Relaxed crystal structures

Na2W2O7 (Cmce), relaxed in r2SCAN+rVV10:
{"group": "Cmce", "cell": {"a": 7.198, "b": 11.777, "c": 14.579}, "sites": [["W", "8e", 0.25, 0.0872, 0.25], ["W", "8f", 0, 0.2482, 0.0839], ["Na", "8d", 0.2474, 0, 0], ["Na", "8f", 0, 0.329, 0.3431], ["O", "16g", 0.2031, 0.2352, 0.1555], ["O", "16g", 0.201, 0.9942, 0.1604], ["O", "8f", 0, 0.1257, 0.2822], ["O", "8f", 0, 0.378, 0.0257], ["O", "8f", 0, 0.1386, 1.0011]]}

Na4MgW3O12 (Cc), relaxed in r2SCAN+rVV10:
{"group": "Cc", "cell": {"a": 12.407, "b": 13.393, "c": 7.13, "beta": 111.28}, "sites": [["Mg", "4a", 0.286, 0.6615, 0.375], ["Na", "4a", 0.7048, 0.3501, 0.6137], ["Na", "4a", -0.0129, 0.2711, 0.2245], ["Na", "4a", 0.4812, 0.0009, -0.0047], ["Na", "4a", -0.0134, 0.9823, 0.2498], ["W", "4a", 0.0005, 0.7121, 0.239], ["W", "4a", 0.2145, 0.8806, 0.1041], ["W", "4a", 0.7597, 0.1071, 0.8715], ["O", "4a", 0.4521, 0.7156, 0.51], ["O", "4a", 0.5244, 0.2906, 0.4507], ["O", "4a", 0.1156, 0.6292, 0.2479], ["O", "4a", 0.8948, 0.3759, 0.7368], ["O", "4a", 0.3202, 0.6678, 0.1105], ["O", "4a", 0.6592, 0.3121, 0.8779], ["O", "4a", 0.1108, 0.4156, 0.3059], ["O", "4a", 0.8601, 0.5854, 0.6525], ["O", "4a", 0.2124, 0.8065, 0.3118], ["O", "4a", 0.7822, 0.1697, 0.6676], ["O", "4a", 0.3348, 0.5105, 0.4044], ["O", "4a", 0.626, 0.5111, 0.5829]]}

Na4SnW3O12 (Cc), relaxed in r2SCAN+rVV10:
{"group": "Cc", "cell": {"a": 12.605, "b": 13.69, "c": 7.366, "beta": 109.8}, "sites": [["Na", "4a", 0.286, 0.6542, 0.375], ["Na", "4a", 0.696, 0.3362, 0.5987], ["Sn", "4a", 0.0006, 0.2823, 0.2261], ["Na", "4a", 0.5034, -0.01, -0.0624], ["Na", "4a", 0.0099, 0.9847, 0.2718], ["W", "4a", -0.0105, 0.7135, 0.231], ["W", "4a", 0.2212, 0.8883, 0.1093], ["W", "4a", 0.7916, 0.1086, 0.9063], ["O", "4a", 0.4587, 0.7524, 0.4791], ["O", "4a", 0.5096, 0.3181, 0.3861], ["O", "4a", 0.0992, 0.6273, 0.2967], ["O", "4a", 0.8798, 0.3583, 0.7567], ["O", "4a", 0.3573, 0.6863, 0.1155], ["O", "4a", 0.6546, 0.3324, 0.8792], ["O", "4a", 0.1587, 0.4225, 0.4211], ["O", "4a", 0.8701, 0.5856, 0.6697], ["O", "4a", 0.2032, 0.8123, 0.2891], ["O", "4a", 0.7682, 0.1676, 0.6833], ["O", "4a", 0.3727, 0.5003, 0.4253], ["O", "4a", 0.6445, 0.5028, 0.6061]]}

Na2WO4 (C2/c), relaxed in r2SCAN+rVV10:
{"group": "C2/c", "cell": {"a": 10.931, "b": 6.959, "c": 4.935, "beta": 113.8}, "sites": [["W", "4e", 0, 0.1504, 0.25], ["Na", "8f", 0.2836, 0.1098, 0.8521], ["O", "8f", 0.1069, 0.9151, 0.5393], ["O", "8f", 0.1167, 0.3151, 0.4981]]}

Na3LiW2O8 (P1), relaxed in r2SCAN+rVV10:
{"group": "P1", "cell": {"a": 6.393, "b": 6.329, "c": 4.944, "alpha": 106.77, "beta": 110.95, "gamma": 64.81}, "sites": [["W", "1a", 0.844, 0.156, 0.25], ["W", "1a", 0.1615, 0.8544, 0.7924], ["Li", "1a", 0.1612, 0.3527, 0.7821], ["Na", "1a", 0.6104, 0.8146, 0.6391], ["Na", "1a", 0.8591, 0.6126, 0.1803], ["Na", "1a", 0.3939, 0.1953, 0.3656], ["O", "1a", 0.2027, 0.0246, 0.5661], ["O", "1a", 0.9758, 0.8199, 0.994], ["O", "1a", 0.8106, 0.9838, 0.4773], ["O", "1a", 0.0232, 0.2014, 0.0444], ["O", "1a", 0.8176, 0.4293, 0.4988], ["O", "1a", 0.5489, 0.2237, 0.0089], ["O", "1a", 0.2101, 0.5674, 0.5755], ["O", "1a", 0.4474, 0.8067, 1.0502]]}

Li2WO4 (C2/c), relaxed in r2SCAN+rVV10:
{"group": "C2/c", "cell": {"a": 10.163, "b": 5.863, "c": 4.914, "beta": 109.4}, "sites": [["W", "4e", 0, 0.1815, 0.25], ["Li", "8f", 0.2521, 0.1173, 0.7882], ["O", "8f", 0.1131, 0.8999, 0.5224], ["O", "8f", 0.1266, 0.3658, 0.4787]]}

Na2W2O7 (P-1), relaxed in r2SCAN+rVV10:
{"group": "P-1", "cell": {"a": 8.882, "b": 7.54, "c": 5.108, "alpha": 87.61, "beta": 97.96, "gamma": 118.87}, "sites": [["W", "2i", 0.1581, 0.2039, 0.1502], ["W", "2i", 0.3254, 0.0832, 0.6864], ["Na", "2i", 0.1816, 0.7003, 0.1749], ["Na", "2i", 0.6292, 0.4076, 0.239], ["O", "2i", 0.1167, 0.3924, 0.9945], ["O", "2i", 0.3586, 0.2662, -0.008], ["O", "2i", 0.5402, 0.2384, 0.6273], ["O", "2i", 0.0768, 0.9907, 0.8275], ["O", "2i", 0.2475, 0.3135, 0.4766], ["O", "2i", 0.3263, 0.87, 0.8317], ["O", "2i", 0.2098, 0.9776, 0.3585]]}

Na2WO4 (C2/c), relaxed in r2SCAN+rVV10:
{"group": "C2/c", "cell": {"a": 6.464, "b": 11.997, "c": 5.235, "beta": 116.3}, "sites": [["W", "4e", 0, 0.0774, 0.25], ["Na", "4e", 0, 0.3534, 0.25], ["Na", "4e", 0, 0.785, 0.25], ["O", "8f", 0.1699, 0.9463, 0.155], ["O", "8f", 0.2092, 0.1759, 0.2479]]}

Na2WO4 (C2/c), relaxed in r2SCAN+rVV10:
{"group": "C2/c", "cell": {"a": 10.226, "b": 6.734, "c": 5.086, "beta": 93.22}, "sites": [["W", "4e", 0, 0.1517, 0.25], ["Na", "8f", 0.1962, 0.3688, 0.7339], ["O", "8f", 0.1064, 0.9188, 0.0546], ["O", "8f", 0.1162, 0.3239, 0.1342]]}

Na3LiW2O8 (P1), relaxed in r2SCAN:
{"group": "P1", "cell": {"a": 5.9, "b": 6.401, "c": 5.125, "alpha": 92.15, "beta": 90.36, "gamma": 63.39}, "sites": [["W", "1a", 0.845, 0.155, 0.25], ["W", "1a", 0.1309, 0.8112, 0.7569], ["Li", "1a", 0.7709, 0.4853, 0.7538], ["Na", "1a", 0.4032, 0.1355, 0.7609], ["Na", "1a", 0.1493, 0.4426, 0.2743], ["Na", "1a", 0.5719, 0.8231, 0.2499], ["O", "1a", 0.1851, -0.0107, 0.0562], ["O", "1a", 0.9749, 0.8134, 0.4429], ["O", "1a", 0.7947, 0.98, 0.9463], ["O", "1a", 0.0028, 0.1942, 0.551], ["O", "1a", 0.7726, 0.4314, 0.1153], ["O", "1a", 0.5416, 0.2012, 0.3703], ["O", "1a", 0.1836, 0.5338, 0.8592], ["O", "1a", 0.449, 0.7486, 0.6516]]}

Na4Li2W3O12 (C2/c), relaxed in r2SCAN:
{"group": "C2/c", "cell": {"a": 30.471, "b": 6.478, "c": 5.078, "beta": 91.68}, "sites": [["W", "4e", 0, 0.1564, 0.25], ["W", "8f", 0.1721, 0.6601, 0.2392], ["Na", "8f", 0.0695, 0.363, 0.7354], ["Na", "8f", 0.1027, 0.8607, 0.7552], ["Li", "8f", 0.2314, 0.8579, 0.7413], ["O", "8f", 0.0355, 0.9163, 0.0511], ["O", "8f", 0.0398, 0.3324, 0.1322], ["O", "8f", 0.207, 0.4038, 0.0458], ["O", "8f", 0.1365, 0.4185, 0.4425], ["O", "8f", 0.2105, 0.8383, 0.107], ["O", "8f", 0.1322, 0.8345, 0.3573]]}

Na2WO4 (Pbcn), relaxed in r2SCAN+rVV10:
{"group": "Pbcn", "cell": {"a": 10.397, "b": 6.765, "c": 5.023}, "sites": [["W", "4c", 0, 0.1515, 0.25], ["Na", "8d", 0.1961, 0.3689, 0.7013], ["O", "8d", 0.103, 0.9187, 0.0476], ["O", "8d", 0.1158, 0.3226, 0.1216]]}

Na2WO4 (C2/c), relaxed in PBE0:
{"group": "C2/c", "cell": {"a": 10.362, "b": 6.75, "c": 5.143, "beta": 92.63}, "sites": [["W", "4e", 0, 0.1491, 0.25], ["Na", "8f", 0.1939, 0.3662, 0.7372], ["O", "8f", 0.1032, 0.9184, 0.0525], ["O", "8f", 0.1155, 0.3205, 0.1394]]}

Na2WO4 (Fd-3m), relaxed in PBE0:
{"group": "Fd-3m", "origin": 2, "cell": {"a": 9.143}, "sites": [["W", "8a", 0.125, 0.125, 0.125], ["Na", "16d", 0.5, 0.5, 0.5], ["O", "32e", 0.2372, 0.2372, 0.2372]]}
